Relaxed surfaces of RuAgMn2 (P4/mmm)

Miller indices refer to the conventional cell with roughly a = 2.9 Å, c = 7.4 Å. A slab's termination, or an adsorbate's site, needn't be the most stable one. Unless it was free, the lattice is the bulk crystal's, which may come from another functional.

A (001) slab (4 Ag, 8 Mn and 4 Ru atoms), relaxed in RPBE with the first 8 atoms held:
16
Lattice="4.0181 0 0 0 4.0181 0 0 0 27.4456" pbc="T T F"
Mn 2.009 0 6.038
Mn 0 2.009 6.038
Ru 0 0 7.658
Ru 2.009 2.009 7.658
Mn 2.009 0 9.356
Mn 0 2.009 9.356
Ag 0 0 11.432
Ag 2.009 2.009 11.432
Mn 2.009 0 13.514
Mn 0 2.009 13.514
Ru 0 0 15.209
Ru 2.009 2.009 15.209
Mn 2.009 0 16.907
Mn 0 2.009 16.907
Ag 0 0 18.976
Ag 2.009 2.009 18.976

A (001) slab with H added as an adsorbate (16 Ag, 1 H, 32 Mn and 16 Ru atoms), relaxed in RPBE with the first 32 atoms held:
65
Lattice="8.0361 0 0 0 8.0361 0 0 0 27.4456" pbc="T T F"
Ag 0 0 5.969
Ag 4.018 0 5.969
Ag 2.009 2.009 5.969
Ag 6.027 2.009 5.969
Ag 0 4.018 5.969
Ag 4.018 4.018 5.969
Ag 2.009 6.027 5.969
Ag 6.027 6.027 5.969
Mn 2.009 0 8.039
Mn 6.027 0 8.039
Mn 0 2.009 8.039
Mn 4.018 2.009 8.039
Mn 2.009 4.018 8.039
Mn 6.027 4.018 8.039
Mn 0 6.027 8.039
Mn 4.018 6.027 8.039
Ru 0 0 9.737
Ru 4.018 0 9.737
Ru 2.009 2.009 9.737
Ru 6.027 2.009 9.737
Ru 0 4.018 9.737
Ru 4.018 4.018 9.737
Ru 2.009 6.027 9.737
Ru 6.027 6.027 9.737
Mn 2.009 0 11.432
Mn 6.027 0 11.432
Mn 0 2.009 11.432
Mn 4.018 2.009 11.432
Mn 2.009 4.018 11.432
Mn 6.027 4.018 11.432
Mn 0 6.027 11.432
Mn 4.018 6.027 11.432
Ag 4.017 -0.001 13.512
Ag 2.007 2.007 13.504
Ag 6.027 2.007 13.504
Ag 4.017 4.017 13.508
Ag 8.035 4.017 13.512
Ag 2.007 6.027 13.504
Ag 6.027 6.027 13.503
Ag 8.035 8.035 13.497
Mn 4.016 2.003 15.574
Mn 8.034 1.987 15.589
Mn 2.002 4.016 15.574
Mn 6.029 4.016 15.573
Mn 4.016 6.03 15.573
Mn 8.035 6.046 15.588
Mn 1.986 8.035 15.589
Mn 6.045 8.035 15.588
Ru 2.013 2.013 17.285
Ru 6.018 2.014 17.284
Ru 4.015 4.016 17.27
Ru 8.033 4.016 17.279
Ru 2.014 6.019 17.284
Ru 6.018 6.019 17.283
Ru 4.016 8.034 17.28
Ru 8.035 8.035 17.342
Mn 4.016 2.012 18.908
Mn 8.033 2.051 18.909
Mn 2.011 4.016 18.908
Mn 6.019 4.017 18.908
Mn 4.016 6.019 18.908
Mn 8.033 5.982 18.907
Mn 2.05 8.034 18.91
Mn 5.981 8.034 18.906
H 8.034 8.034 19.231

A (001) slab with H added as an adsorbate (16 Ag, 1 H, 32 Mn and 16 Ru atoms), relaxed in RPBE with the first 32 atoms held:
65
Lattice="8.0361 0 0 0 8.0361 0 0 0 27.4456" pbc="T T F"
Ag 0 0 5.969
Ag 4.018 0 5.969
Ag 2.009 2.009 5.969
Ag 6.027 2.009 5.969
Ag 0 4.018 5.969
Ag 4.018 4.018 5.969
Ag 2.009 6.027 5.969
Ag 6.027 6.027 5.969
Mn 2.009 0 8.039
Mn 6.027 0 8.039
Mn 0 2.009 8.039
Mn 4.018 2.009 8.039
Mn 2.009 4.018 8.039
Mn 6.027 4.018 8.039
Mn 0 6.027 8.039
Mn 4.018 6.027 8.039
Ru 0 0 9.737
Ru 4.018 0 9.737
Ru 2.009 2.009 9.737
Ru 6.027 2.009 9.737
Ru 0 4.018 9.737
Ru 4.018 4.018 9.737
Ru 2.009 6.027 9.737
Ru 6.027 6.027 9.737
Mn 2.009 0 11.432
Mn 6.027 0 11.432
Mn 0 2.009 11.432
Mn 4.018 2.009 11.432
Mn 2.009 4.018 11.432
Mn 6.027 4.018 11.432
Mn 0 6.027 11.432
Mn 4.018 6.027 11.432
Ag 4.018 0 13.504
Ag 2.011 2.011 13.506
Ag 6.027 2.009 13.504
Ag 0 4.018 13.504
Ag 4.019 4.019 13.51
Ag 2.009 6.027 13.504
Ag 6.026 6.026 13.51
Ag 8.034 8.034 13.506
Mn 2.006 0.003 15.566
Mn 0.003 2.006 15.566
Mn 4.04 2.012 15.584
Mn 2.012 4.04 15.584
Mn 6.035 4.01 15.59
Mn 4.01 6.035 15.59
Mn 8.033 6.005 15.584
Mn 6.005 8.033 15.584
Ru 3.988 0.011 17.301
Ru 2.015 2.015 17.258
Ru 6.057 1.998 17.301
Ru 0.011 3.988 17.301
Ru 4.024 4.024 17.285
Ru 6.021 6.021 17.285
Ru 1.998 6.057 17.301
Ru 8.031 8.03 17.258
Mn 1.963 0.046 18.94
Mn 0.046 1.963 18.939
Mn 4.033 2.019 18.901
Mn 2.019 4.033 18.901
Mn 6.031 4.014 18.918
Mn 4.014 6.031 18.918
Mn 8.026 6.012 18.901
Mn 6.012 8.026 18.901
H 1.005 1.004 20.072

A (001) slab with N added as an adsorbate (16 Ag, 32 Mn, 1 N and 16 Ru atoms), relaxed in RPBE with the first 32 atoms held:
65
Lattice="8.0361 0 0 0 8.0361 0 0 0 27.4456" pbc="T T F"
Ag 0 0 5.969
Ag 4.018 0 5.969
Ag 2.009 2.009 5.969
Ag 6.027 2.009 5.969
Ag 0 4.018 5.969
Ag 4.018 4.018 5.969
Ag 2.009 6.027 5.969
Ag 6.027 6.027 5.969
Mn 2.009 0 8.039
Mn 6.027 0 8.039
Mn 0 2.009 8.039
Mn 4.018 2.009 8.039
Mn 2.009 4.018 8.039
Mn 6.027 4.018 8.039
Mn 0 6.027 8.039
Mn 4.018 6.027 8.039
Ru 0 0 9.737
Ru 4.018 0 9.737
Ru 2.009 2.009 9.737
Ru 6.027 2.009 9.737
Ru 0 4.018 9.737
Ru 4.018 4.018 9.737
Ru 2.009 6.027 9.737
Ru 6.027 6.027 9.737
Mn 2.009 0 11.432
Mn 6.027 0 11.432
Mn 0 2.009 11.432
Mn 4.018 2.009 11.432
Mn 2.009 4.018 11.432
Mn 6.027 4.018 11.432
Mn 0 6.027 11.432
Mn 4.018 6.027 11.432
Ag 0 0 13.532
Ag 4.018 0 13.506
Ag 2.01 2.01 13.503
Ag 6.027 2.01 13.503
Ag 0 4.018 13.506
Ag 4.018 4.018 13.505
Ag 2.01 6.027 13.503
Ag 6.027 6.027 13.503
Mn 2.035 0 15.583
Mn 6.001 0 15.583
Mn 0 2.035 15.583
Mn 4.018 2.015 15.58
Mn 2.015 4.018 15.58
Mn 6.021 4.018 15.58
Mn 0 6.001 15.583
Mn 4.018 6.021 15.58
Ru 0 0 17.154
Ru 4.018 0 17.305
Ru 2.016 2.016 17.274
Ru 6.021 2.016 17.274
Ru 0 4.018 17.305
Ru 4.018 4.018 17.306
Ru 2.016 6.021 17.274
Ru 6.021 6.021 17.274
Mn 1.975 0 18.935
Mn 6.061 0 18.935
Mn 0 1.975 18.935
Mn 4.018 1.991 18.936
Mn 1.991 4.018 18.936
Mn 6.045 4.018 18.936
Mn 4.018 6.045 18.936
Mn 0 6.061 18.935
N 0 0 19.272

A (001) slab (16 Ag, 32 Mn and 16 Ru atoms), relaxed in RPBE with the first 32 atoms held:
64
Lattice="8.0361 0 0 0 8.0361 0 0 0 27.4456" pbc="T T F"
Ag 0 0 5.969
Ag 4.018 0 5.969
Ag 2.009 2.009 5.969
Ag 6.027 2.009 5.969
Ag 0 4.018 5.969
Ag 4.018 4.018 5.969
Ag 2.009 6.027 5.969
Ag 6.027 6.027 5.969
Mn 2.009 0 8.039
Mn 6.027 0 8.039
Mn 0 2.009 8.039
Mn 4.018 2.009 8.039
Mn 2.009 4.018 8.039
Mn 6.027 4.018 8.039
Mn 0 6.027 8.039
Mn 4.018 6.027 8.039
Ru 0 0 9.737
Ru 4.018 0 9.737
Ru 2.009 2.009 9.737
Ru 6.027 2.009 9.737
Ru 0 4.018 9.737
Ru 4.018 4.018 9.737
Ru 2.009 6.027 9.737
Ru 6.027 6.027 9.737
Mn 2.009 0 11.432
Mn 6.027 0 11.432
Mn 0 2.009 11.432
Mn 4.018 2.009 11.432
Mn 2.009 4.018 11.432
Mn 6.027 4.018 11.432
Mn 0 6.027 11.432
Mn 4.018 6.027 11.432
Ag 0 0 13.503
Ag 4.018 0 13.503
Ag 2.009 2.009 13.503
Ag 6.027 2.009 13.503
Ag 0 4.018 13.503
Ag 4.018 4.018 13.503
Ag 2.009 6.027 13.503
Ag 6.027 6.027 13.503
Mn 2.008 0 15.577
Mn 6.028 0 15.577
Mn 0 2.008 15.577
Mn 4.018 2.009 15.578
Mn 2.009 4.018 15.578
Mn 6.027 4.018 15.578
Mn 0 6.028 15.577
Mn 4.018 6.027 15.578
Ru 0 0 17.282
Ru 4.018 0 17.277
Ru 2.008 2.008 17.278
Ru 6.028 2.008 17.278
Ru 0 4.018 17.277
Ru 4.018 4.018 17.278
Ru 2.008 6.028 17.278
Ru 6.028 6.028 17.278
Mn 2.011 0 18.902
Mn 6.026 0 18.902
Mn 0 2.011 18.902
Mn 4.018 2.009 18.899
Mn 2.009 4.018 18.899
Mn 6.027 4.018 18.899
Mn 0 6.026 18.902
Mn 4.018 6.027 18.899
